Relaxed structures from a DFT study of Cl at the coincidence interface of Rh(111) with N-terminated WC-type TaN(0001)

They can include metastable forms and reference structures, such as a clean host or a free molecule. Learned potentials proposed many of the starting structures, and made any amorphous part.

A periodic cell (ClN52Rh95Ta39), relaxed in r2SCAN with the first 42 atoms held:
187
Lattice="10.7495 0 0 -5.3747 9.3093 0 -5.3747 3.1031 22.7178" pbc="T T T"
Ta 5.364 3.093 19.242
Ta -2.479 3.802 19.221
Ta 3.282 5.258 19.212
Ta -4.564 5.951 19.209
Ta -1.654 6.655 19.212
Ta 1.223 7.398 19.221
Ta -6.622 8.13 19.209
Ta -3.706 8.823 19.209
Ta -0.821 9.541 19.242
Ta -8.687 10.27 19.242
Ta -5.771 10.991 19.212
Ta -2.888 11.704 19.221
Ta 0.41 4.532 19.253
N -2.947 5.473 20.343
N 2.905 6.968 20.343
N -4.964 7.635 20.312
N -4.101 10.463 20.343
N -0.821 3.292 20.441
N 2.099 4.085 20.441
N -5.826 4.811 20.35
N -0.047 6.218 20.441
N -2.087 8.3 20.35
N 0.832 9.041 20.45
N -6.979 9.793 20.35
N -1.27 11.221 20.45
N -9.081 11.952 20.45
Rh 0.444 7.637 22.11
Rh -7.671 12.317 22.11
Rh -2.291 12.259 22.11
Rh 1.814 5.198 22.228
Rh -6.22 5.251 22.236
Rh -3.533 5.37 22.234
Rh -0.868 5.414 22.228
Rh -7.641 7.527 22.234
Rh -2.272 7.739 22.236
Rh -9.038 9.901 22.182
Rh -6.401 9.914 22.236
Rh -3.719 10.006 22.234
Rh -0.965 10.03 22.182
Rh -10.265 12.283 22.182
Rh -5.089 12.293 22.228
Rh -4.964 7.635 22.28
Rh -3.609 8.431 1.648
Rh 8.487 1.439 1.683
Rh 0.44 1.455 1.687
Rh 3.115 1.47 1.672
Rh 5.781 1.451 1.69
Rh -0.926 3.766 1.704
Rh 1.757 3.796 1.701
Rh 4.44 3.803 1.683
Rh 7.125 3.753 1.672
Rh -2.301 6.077 1.689
Rh 0.387 6.1 1.7
Rh 3.077 6.136 1.687
Rh 5.765 6.097 1.656
Rh -0.961 8.423 1.681
Rh 1.726 8.442 1.671
Rh 4.433 8.454 1.653
Rh -4.97 7.678 3.846
Rh -0.947 0.69 3.859
Rh 1.746 0.694 3.862
Rh 4.434 0.7 3.86
Rh 7.117 0.692 3.861
Rh -2.292 3.016 3.874
Rh 0.403 3.015 3.884
Rh 3.096 3.018 3.877
Rh 5.781 3.017 3.864
Rh -3.635 5.347 3.869
Rh 4.442 5.346 3.862
Rh -0.951 5.351 3.882
Rh 1.751 5.353 3.875
Rh -2.292 7.687 3.851
Rh 0.399 7.684 3.867
Rh 3.095 7.68 3.864
Rh -3.633 6.915 6.032
Rh 1.738 6.924 6.047
Rh 4.431 6.921 6.043
Rh -4.969 9.248 6.035
Rh -0.946 2.268 6.065
Rh 1.749 2.265 6.073
Rh 4.43 2.258 6.084
Rh 7.113 2.263 6.079
Rh -2.294 4.58 6.074
Rh 0.397 4.588 6.053
Rh 3.081 4.586 6.056
Rh 5.765 4.58 6.07
Rh -0.946 6.915 6.051
Rh -2.283 9.243 6.05
Rh 0.402 9.249 6.075
Rh 3.084 9.254 6.064
Rh 0.352 1.491 8.24
Rh 5.802 6.15 8.227
Rh -2.289 6.194 8.229
Rh 0.357 6.229 8.212
Rh 3.181 6.161 8.205
Rh -3.64 8.494 8.215
Rh 4.438 8.484 8.224
Rh 3.069 1.493 8.275
Rh 5.771 1.504 8.255
Rh 8.44 1.521 8.264
Rh 1.717 3.741 8.275
Rh 4.431 3.79 8.288
Rh 7.104 3.836 8.273
Rh -0.989 3.855 8.283
Rh -0.939 8.526 8.256
Rh 1.77 8.506 8.263
Cl 1.74 5.433 9.934
Rh 4.561 5.324 10.439
Rh -3.557 5.467 10.437
Rh -0.933 5.543 10.447
Rh -4.967 7.704 10.377
Rh 3.145 7.679 10.441
Rh -2.291 7.815 10.395
Rh -6.385 9.99 10.428
Rh -3.733 10.052 10.413
Rh 0.227 3.02 10.473
Rh 5.789 3.043 10.479
Rh -2.346 3.134 10.546
Rh 0.428 7.849 10.522
Rh -0.997 10.102 10.49
Rh 1.751 10.052 10.459
Rh 2.957 3.018 10.624
N 4.136 1.881 12.224
N 7.05 2.6 12.186
N -0.808 3.256 12.237
N -0.052 6.143 12.238
N 0.825 9.01 12.202
N 2.133 3.96 12.283
N 4.949 4.793 12.3
N -2.941 5.451 12.32
N 2.922 6.92 12.288
N -4.958 7.613 12.348
N -2.106 8.266 12.318
N -6.974 9.763 12.306
N -4.094 10.417 12.334
Ta 5.383 3.068 13.422
Ta -2.472 3.766 13.435
Ta 0.43 4.489 13.397
Ta 3.288 5.213 13.426
Ta -1.638 6.618 13.445
Ta 1.229 7.352 13.409
Ta -6.632 8.093 13.442
Ta -0.812 9.503 13.415
Ta 2.065 10.237 13.414
Ta 2.501 2.348 13.46
Ta -4.557 5.92 13.458
Ta -3.704 8.786 13.464
Ta -5.769 10.958 13.454
N -3.719 2.591 14.904
N -0.818 3.312 14.919
N 2.069 4.033 14.934
N 4.961 4.738 14.927
N -2.891 5.442 14.935
N 0.001 6.169 14.919
N 2.877 6.902 14.926
N -4.964 7.611 14.942
N -2.054 8.324 14.933
N 0.821 9.045 14.902
N -7.037 9.769 14.929
N -4.119 10.481 14.947
N -1.222 11.193 14.917
Ta 2.488 2.369 16.339
Ta 5.377 3.079 16.331
Ta -2.478 3.792 16.33
Ta 0.415 4.513 16.331
Ta 3.302 5.232 16.327
Ta -4.55 5.939 16.331
Ta -1.651 6.654 16.33
Ta 1.235 7.38 16.323
Ta -6.622 8.099 16.327
Ta -3.714 8.81 16.334
Ta -0.822 9.527 16.33
Ta 2.064 10.243 16.328
Ta -5.783 10.962 16.333
N -0.818 3.327 17.743
N 2.062 4.054 17.744
N 4.953 4.752 17.73
N -2.897 5.455 17.724
N -0.004 6.183 17.742
N 2.876 6.92 17.721
N -4.963 7.623 17.717
N -2.057 8.336 17.73
N -7.034 9.781 17.729
N -4.117 10.494 17.727
N -3.721 2.603 17.753
N 0.82 9.058 17.751
N -1.232 11.207 17.755

A periodic cell (ClN52Rh95Ta39), relaxed in r2SCAN with the first 42 atoms held:
187
Lattice="10.7495 0 0 -5.3747 9.3093 0 -5.3747 3.1031 22.7178" pbc="T T T"
Ta 5.364 3.093 19.242
Ta -2.479 3.802 19.221
Ta 3.282 5.258 19.212
Ta -4.564 5.951 19.209
Ta -1.654 6.655 19.212
Ta 1.223 7.398 19.221
Ta -6.622 8.13 19.209
Ta -3.706 8.823 19.209
Ta -0.821 9.541 19.242
Ta -8.687 10.27 19.242
Ta -5.771 10.991 19.212
Ta -2.888 11.704 19.221
Ta 0.41 4.532 19.253
N -2.947 5.473 20.343
N 2.905 6.968 20.343
N -4.964 7.635 20.312
N -4.101 10.463 20.343
N -0.821 3.292 20.441
N 2.099 4.085 20.441
N -5.826 4.811 20.35
N -0.047 6.218 20.441
N -2.087 8.3 20.35
N 0.832 9.041 20.45
N -6.979 9.793 20.35
N -1.27 11.221 20.45
N -9.081 11.952 20.45
Rh 0.444 7.637 22.11
Rh -7.671 12.317 22.11
Rh -2.291 12.259 22.11
Rh 1.814 5.198 22.228
Rh -6.22 5.251 22.236
Rh -3.533 5.37 22.234
Rh -0.868 5.414 22.228
Rh -7.641 7.527 22.234
Rh -2.272 7.739 22.236
Rh -9.038 9.901 22.182
Rh -6.401 9.914 22.236
Rh -3.719 10.006 22.234
Rh -0.965 10.03 22.182
Rh -10.265 12.283 22.182
Rh -5.089 12.293 22.228
Rh -4.964 7.635 22.28
Rh 5.774 6.054 1.65
Rh 0.449 1.406 1.684
Rh 3.121 1.427 1.666
Rh 5.789 1.413 1.687
Rh 8.496 1.396 1.676
Rh -0.92 3.723 1.691
Rh 7.134 3.713 1.668
Rh 1.762 3.758 1.699
Rh 4.446 3.764 1.682
Rh -2.292 6.035 1.683
Rh 0.397 6.064 1.699
Rh 3.086 6.098 1.687
Rh -3.599 8.383 1.653
Rh -0.951 8.383 1.678
Rh 1.734 8.405 1.672
Rh 4.444 8.411 1.651
Rh 4.45 0.63 3.847
Rh -4.957 7.603 3.848
Rh -0.931 0.615 3.852
Rh 1.759 0.618 3.857
Rh 7.134 0.623 3.859
Rh -2.276 2.944 3.863
Rh 0.416 2.945 3.865
Rh 3.109 2.951 3.864
Rh 5.795 2.951 3.858
Rh -3.619 5.28 3.861
Rh -0.929 5.275 3.866
Rh 1.77 5.285 3.877
Rh 4.458 5.279 3.858
Rh -2.269 7.607 3.852
Rh 0.424 7.611 3.867
Rh 3.113 7.61 3.865
Rh -0.925 2.169 6.041
Rh -2.267 4.478 6.047
Rh 0.423 4.485 6.045
Rh -3.61 6.804 6.041
Rh -0.916 6.809 6.044
Rh 4.45 6.824 6.042
Rh -4.948 9.146 6.045
Rh -2.263 9.134 6.026
Rh 1.767 2.162 6.054
Rh 4.45 2.161 6.057
Rh 7.135 2.168 6.074
Rh 3.106 4.489 6.057
Rh 5.787 4.484 6.061
Rh 1.768 6.826 6.066
Rh 0.431 9.149 6.056
Rh 3.113 9.161 6.058
Rh 0.361 1.362 8.229
Rh 3.037 1.367 8.189
Rh 5.835 1.401 8.233
Rh -0.939 3.721 8.232
Rh 1.77 3.656 8.249
Rh -2.245 6.05 8.219
Rh 0.494 6.014 8.245
Rh 3.143 5.995 8.24
Rh 5.803 6.034 8.227
Rh -3.62 8.346 8.229
Rh -0.873 8.292 8.176
Rh 4.444 8.35 8.227
Rh 8.448 1.396 8.268
Rh 4.464 3.672 8.277
Rh 7.144 3.737 8.268
Rh 1.791 8.346 8.287
Cl -1.055 9.818 9.967
Rh 0.313 2.905 10.388
Rh 1.895 5.048 10.431
Rh 4.54 5.207 10.418
Rh -0.827 5.309 10.367
Rh -3.515 5.37 10.416
Rh 3.158 7.478 10.422
Rh -4.962 7.577 10.385
Rh -2.229 7.654 10.434
Rh -6.416 9.886 10.41
Rh 5.906 2.98 10.516
Rh -2.245 3.056 10.539
Rh -3.808 9.911 10.476
Rh 1.731 9.866 10.499
Rh 3.18 2.752 10.571
Rh 0.584 7.427 10.601
N 7.015 2.661 12.219
N -0.842 3.309 12.226
N -0.043 6.266 12.224
N 0.803 9.082 12.205
N 4.09 1.996 12.273
N 2.079 4.158 12.267
N 4.922 4.862 12.325
N -2.963 5.496 12.322
N 2.919 6.984 12.328
N -2.069 8.362 12.295
N -6.974 9.794 12.311
N -4.136 10.501 12.326
N -4.983 7.654 12.351
Ta 2.47 2.435 13.444
Ta 5.356 3.132 13.43
Ta -2.485 3.822 13.436
Ta 0.385 4.56 13.406
Ta -1.67 6.69 13.436
Ta 1.217 7.438 13.434
Ta -3.701 8.846 13.438
Ta -0.834 9.593 13.415
Ta 2.053 10.284 13.417
Ta 3.273 5.286 13.464
Ta -4.561 5.983 13.466
Ta -6.633 8.158 13.465
Ta -5.787 11.02 13.456
N -3.728 2.633 14.913
N -0.83 3.359 14.922
N 2.049 4.085 14.93
N 4.948 4.781 14.943
N -2.904 5.488 14.938
N -0.018 6.218 14.914
N 2.866 6.952 14.943
N -4.965 7.656 14.946
N -2.07 8.37 14.928
N 0.816 9.093 14.911
N -7.043 9.811 14.935
N -4.128 10.528 14.938
N -1.246 11.246 14.927
Ta 2.477 2.403 16.336
Ta 5.367 3.112 16.337
Ta -2.487 3.824 16.331
Ta 0.404 4.548 16.332
Ta 3.292 5.267 16.337
Ta -4.556 5.973 16.335
Ta -1.661 6.689 16.328
Ta 1.225 7.415 16.332
Ta -6.627 8.133 16.334
Ta -3.721 8.845 16.329
Ta -0.833 9.562 16.328
Ta 2.057 10.277 16.332
Ta -5.79 10.995 16.333
N -0.823 3.348 17.743
N 2.055 4.073 17.745
N 4.949 4.773 17.734
N -2.901 5.476 17.724
N -0.012 6.204 17.743
N 2.871 6.942 17.726
N -4.966 7.646 17.718
N -2.062 8.359 17.729
N -7.038 9.803 17.732
N -4.122 10.516 17.726
N -3.725 2.624 17.755
N 0.813 9.08 17.753
N -1.24 11.228 17.755

A periodic cell (ClN52Rh95Ta39), relaxed in r2SCAN with the first 42 atoms held:
187
Lattice="10.7495 0 0 -5.3747 9.3093 0 -5.3747 3.1031 22.7178" pbc="T T T"
Ta 5.364 3.093 19.242
Ta -2.479 3.802 19.221
Ta 3.282 5.258 19.212
Ta -4.564 5.951 19.209
Ta -1.654 6.655 19.212
Ta 1.223 7.398 19.221
Ta -6.622 8.13 19.209
Ta -3.706 8.823 19.209
Ta -0.821 9.541 19.242
Ta -8.687 10.27 19.242
Ta -5.771 10.991 19.212
Ta -2.888 11.704 19.221
Ta 0.41 4.532 19.253
N -2.947 5.473 20.343
N 2.905 6.968 20.343
N -4.964 7.635 20.312
N -4.101 10.463 20.343
N -0.821 3.292 20.441
N 2.099 4.085 20.441
N -5.826 4.811 20.35
N -0.047 6.218 20.441
N -2.087 8.3 20.35
N 0.832 9.041 20.45
N -6.979 9.793 20.35
N -1.27 11.221 20.45
N -9.081 11.952 20.45
Rh 0.444 7.637 22.11
Rh -7.671 12.317 22.11
Rh -2.291 12.259 22.11
Rh 1.814 5.198 22.228
Rh -6.22 5.251 22.236
Rh -3.533 5.37 22.234
Rh -0.868 5.414 22.228
Rh -7.641 7.527 22.234
Rh -2.272 7.739 22.236
Rh -9.038 9.901 22.182
Rh -6.401 9.914 22.236
Rh -3.719 10.006 22.234
Rh -0.965 10.03 22.182
Rh -10.265 12.283 22.182
Rh -5.089 12.293 22.228
Rh -4.964 7.635 22.28
Rh 4.443 8.436 1.649
Rh 0.445 1.43 1.679
Rh 5.788 1.435 1.691
Rh 8.493 1.421 1.68
Rh 3.122 1.451 1.67
Rh -0.919 3.748 1.7
Rh 7.133 3.737 1.671
Rh 1.763 3.78 1.7
Rh 4.447 3.787 1.68
Rh -2.292 6.059 1.686
Rh 0.396 6.085 1.699
Rh 3.086 6.12 1.688
Rh 5.773 6.08 1.651
Rh -3.599 8.408 1.651
Rh -0.952 8.406 1.679
Rh 1.735 8.427 1.67
Rh -0.931 0.663 3.85
Rh -4.956 7.649 3.848
Rh 1.762 0.662 3.856
Rh 4.449 0.672 3.862
Rh 7.129 0.667 3.862
Rh -2.281 2.99 3.871
Rh 0.418 2.981 3.867
Rh 3.115 2.991 3.867
Rh 5.796 2.993 3.863
Rh -3.619 5.322 3.862
Rh -0.934 5.317 3.875
Rh 1.769 5.321 3.875
Rh 4.46 5.321 3.858
Rh -2.274 7.655 3.853
Rh 0.417 7.656 3.86
Rh 3.111 7.654 3.863
Rh -0.926 2.229 6.047
Rh 1.772 2.222 6.046
Rh 0.421 4.54 6.05
Rh -3.613 6.872 6.041
Rh -0.923 6.87 6.033
Rh 1.77 6.884 6.032
Rh 4.452 6.891 6.041
Rh -4.949 9.218 6.028
Rh 4.457 2.217 6.08
Rh 7.133 2.226 6.088
Rh -2.277 4.545 6.071
Rh 3.111 4.55 6.056
Rh 5.787 4.545 6.062
Rh -2.257 9.202 6.06
Rh 0.426 9.207 6.072
Rh 3.11 9.224 6.057
Rh 0.373 1.453 8.225
Rh 1.77 3.727 8.237
Rh 0.484 6.036 8.16
Rh -2.254 6.142 8.244
Rh 3.161 6.08 8.243
Rh 5.809 6.103 8.228
Rh -3.634 8.443 8.212
Rh 4.461 8.442 8.224
Rh -0.951 8.48 8.239
Rh 1.84 8.467 8.239
Rh 3.09 1.439 8.254
Rh 5.802 1.453 8.286
Rh 8.456 1.481 8.277
Rh 4.47 3.743 8.261
Rh -0.957 3.804 8.251
Rh 7.138 3.799 8.284
Cl 0.474 7.529 9.958
Rh 0.32 3.039 10.392
Rh 4.532 5.259 10.412
Rh -3.558 5.412 10.429
Rh -4.968 7.674 10.381
Rh -2.352 7.772 10.419
Rh -6.385 9.994 10.426
Rh -3.723 10.017 10.409
Rh 3.049 2.932 10.461
Rh 5.866 2.997 10.511
Rh -2.235 3.156 10.546
Rh 1.899 5.165 10.453
Rh -0.821 5.528 10.473
Rh 3.193 7.58 10.45
Rh -0.988 10.06 10.509
Rh 1.716 9.945 10.57
N 4.125 1.894 12.216
N 7.015 2.637 12.215
N -0.842 3.276 12.227
N 2.079 4.093 12.251
N 4.922 4.824 12.309
N -2.962 5.466 12.317
N -0.05 6.153 12.3
N 2.847 6.962 12.296
N -4.966 7.63 12.35
N -2.107 8.296 12.31
N 0.86 9.102 12.258
N -7.007 9.779 12.297
N -4.096 10.454 12.31
Ta 2.491 2.394 13.43
Ta 5.357 3.098 13.423
Ta -2.492 3.792 13.438
Ta 0.399 4.503 13.432
Ta 3.271 5.26 13.446
Ta -1.655 6.644 13.433
Ta 1.195 7.395 13.432
Ta -6.637 8.115 13.441
Ta -0.824 9.534 13.414
Ta 2.055 10.266 13.436
Ta -5.772 10.974 13.433
Ta -4.572 5.944 13.459
Ta -3.714 8.823 13.46
N -3.733 2.615 14.916
N -0.829 3.323 14.923
N 2.057 4.055 14.926
N 4.948 4.759 14.933
N -2.902 5.461 14.937
N -0.018 6.186 14.937
N 2.872 6.922 14.929
N -4.971 7.63 14.942
N -2.064 8.346 14.933
N 0.812 9.07 14.923
N -7.037 9.78 14.928
N -4.124 10.502 14.931
N -1.241 11.214 14.91
Ta 2.48 2.384 16.329
Ta 5.367 3.094 16.333
Ta -2.486 3.804 16.332
Ta 0.406 4.526 16.338
Ta 3.295 5.247 16.331
Ta -4.557 5.954 16.331
Ta -1.66 6.668 16.331
Ta 1.226 7.394 16.329
Ta -6.626 8.113 16.328
Ta -3.72 8.825 16.33
Ta -0.832 9.542 16.332
Ta 2.058 10.258 16.336
Ta -5.789 10.974 16.328
N -0.823 3.333 17.744
N 2.058 4.06 17.744
N 4.949 4.761 17.732
N -2.903 5.463 17.725
N -0.011 6.192 17.745
N 2.871 6.929 17.724
N -4.967 7.633 17.716
N -2.063 8.346 17.731
N -7.035 9.79 17.73
N -4.12 10.505 17.723
N -3.727 2.613 17.755
N 0.815 9.068 17.754
N -1.24 11.217 17.753

A periodic cell (ClN52Rh95Ta39), relaxed in r2SCAN with the first 42 atoms held:
187
Lattice="10.7495 0 0 -5.3747 9.3093 0 -5.3747 3.1031 22.7178" pbc="T T T"
Ta 5.364 3.093 19.242
Ta -2.479 3.802 19.221
Ta 3.282 5.258 19.212
Ta -4.564 5.951 19.209
Ta -1.654 6.655 19.212
Ta 1.223 7.398 19.221
Ta -6.622 8.13 19.209
Ta -3.706 8.823 19.209
Ta -0.821 9.541 19.242
Ta -8.687 10.27 19.242
Ta -5.771 10.991 19.212
Ta -2.888 11.704 19.221
Ta 0.41 4.532 19.253
N -2.947 5.473 20.343
N 2.905 6.968 20.343
N -4.964 7.635 20.312
N -4.101 10.463 20.343
N -0.821 3.292 20.441
N 2.099 4.085 20.441
N -5.826 4.811 20.35
N -0.047 6.218 20.441
N -2.087 8.3 20.35
N 0.832 9.041 20.45
N -6.979 9.793 20.35
N -1.27 11.221 20.45
N -9.081 11.952 20.45
Rh 0.444 7.637 22.11
Rh -7.671 12.317 22.11
Rh -2.291 12.259 22.11
Rh 1.814 5.198 22.228
Rh -6.22 5.251 22.236
Rh -3.533 5.37 22.234
Rh -0.868 5.414 22.228
Rh -7.641 7.527 22.234
Rh -2.272 7.739 22.236
Rh -9.038 9.901 22.182
Rh -6.401 9.914 22.236
Rh -3.719 10.006 22.234
Rh -0.965 10.03 22.182
Rh -10.265 12.283 22.182
Rh -5.089 12.293 22.228
Rh -4.964 7.635 22.28
Rh -3.623 8.439 1.649
Rh 8.476 1.449 1.684
Rh 0.429 1.462 1.687
Rh 3.104 1.48 1.671
Rh 5.77 1.462 1.69
Rh -0.938 3.775 1.703
Rh 1.746 3.805 1.703
Rh 4.429 3.812 1.682
Rh 7.114 3.763 1.673
Rh -2.316 6.088 1.687
Rh 0.374 6.111 1.701
Rh 3.064 6.145 1.685
Rh 5.752 6.106 1.654
Rh -0.978 8.441 1.671
Rh 1.714 8.453 1.67
Rh 4.421 8.463 1.653
Rh -4.992 7.692 3.849
Rh -2.313 7.698 3.85
Rh -0.967 0.705 3.86
Rh 1.726 0.703 3.858
Rh 4.415 0.719 3.862
Rh 7.097 0.712 3.862
Rh -2.312 3.032 3.875
Rh 0.382 3.027 3.882
Rh 3.078 3.032 3.873
Rh 5.764 3.035 3.867
Rh -3.656 5.363 3.869
Rh -0.976 5.363 3.882
Rh 1.725 5.37 3.874
Rh 4.422 5.362 3.855
Rh 0.37 7.705 3.852
Rh 3.068 7.698 3.858
Rh 3.052 4.602 6.033
Rh -3.663 6.929 6.046
Rh -0.974 6.939 6.04
Rh 4.392 6.949 6.024
Rh 1.698 6.955 6.044
Rh -4.997 9.269 6.041
Rh -2.3 9.259 6.042
Rh -0.978 2.285 6.062
Rh 1.727 2.277 6.058
Rh 4.408 2.282 6.089
Rh 7.082 2.289 6.096
Rh -2.329 4.602 6.074
Rh 0.365 4.604 6.054
Rh 5.732 4.605 6.076
Rh 0.372 9.277 6.069
Rh 3.054 9.281 6.068
Rh 2.988 6.198 8.125
Rh 0.325 1.531 8.234
Rh 1.666 3.808 8.239
Rh -2.306 6.22 8.236
Rh 0.355 6.215 8.217
Rh 5.789 6.205 8.215
Rh -3.654 8.529 8.21
Rh 4.407 8.521 8.232
Rh 3.036 1.517 8.268
Rh 8.403 1.544 8.277
Rh 5.738 1.561 8.299
Rh 4.378 3.801 8.3
Rh -1.033 3.88 8.26
Rh 7.058 3.871 8.303
Rh 1.715 8.547 8.261
Rh -0.954 8.552 8.254
Cl 4.187 5.596 9.986
Rh 1.635 5.329 10.349
Rh 0.178 3.109 10.432
Rh -0.916 5.567 10.433
Rh -4.949 7.793 10.382
Rh -2.295 7.835 10.395
Rh -6.406 10.062 10.435
Rh -3.752 10.073 10.404
Rh -2.417 3.125 10.529
Rh -3.547 5.494 10.454
Rh 3.089 7.708 10.452
Rh 0.451 7.778 10.498
Rh 1.706 10.049 10.497
Rh -0.996 10.147 10.493
Rh 2.862 3.009 10.553
Rh 5.642 3.276 10.679
N 4.159 1.845 12.248
N 7.081 2.59 12.208
N 2.17 4.021 12.22
N 0.839 9.012 12.2
N -0.755 3.257 12.254
N 5.043 4.631 12.288
N -2.905 5.43 12.313
N -0.035 6.147 12.25
N 2.917 6.898 12.294
N -4.924 7.593 12.336
N -2.095 8.252 12.322
N -6.955 9.755 12.307
N -4.076 10.408 12.332
Ta 2.52 2.352 13.438
Ta -2.435 3.754 13.437
Ta 0.466 4.493 13.414
Ta 3.354 5.204 13.422
Ta -4.549 5.888 13.423
Ta 1.246 7.354 13.425
Ta -6.612 8.067 13.428
Ta -0.803 9.482 13.42
Ta 2.092 10.22 13.422
Ta -5.748 10.949 13.45
Ta 5.408 3.026 13.466
Ta -1.628 6.607 13.454
Ta -3.692 8.779 13.47
N -3.695 2.579 14.918
N -0.797 3.305 14.923
N 2.091 4.029 14.914
N 4.978 4.727 14.936
N -2.879 5.433 14.93
N 0.017 6.162 14.923
N 2.898 6.898 14.925
N -4.954 7.598 14.938
N -2.045 8.316 14.936
N 0.836 9.037 14.908
N -7.023 9.758 14.928
N -4.105 10.476 14.94
N -1.22 11.182 14.928
Ta 2.497 2.364 16.333
Ta 5.388 3.072 16.345
Ta -2.466 3.785 16.332
Ta 0.429 4.508 16.332
Ta 3.316 5.227 16.323
Ta -4.539 5.933 16.326
Ta -1.641 6.647 16.331
Ta 1.247 7.374 16.326
Ta -6.609 8.092 16.324
Ta -3.706 8.803 16.332
Ta -0.814 9.519 16.334
Ta 2.077 10.235 16.332
Ta -5.771 10.956 16.332
N -0.809 3.324 17.743
N 2.072 4.05 17.742
N 4.961 4.75 17.731
N -2.891 5.45 17.724
N 0.002 6.18 17.743
N 2.885 6.915 17.721
N -4.956 7.617 17.715
N -2.052 8.332 17.732
N -7.025 9.776 17.73
N -4.109 10.492 17.725
N -3.712 2.599 17.756
N 0.826 9.054 17.752
N -1.229 11.203 17.756
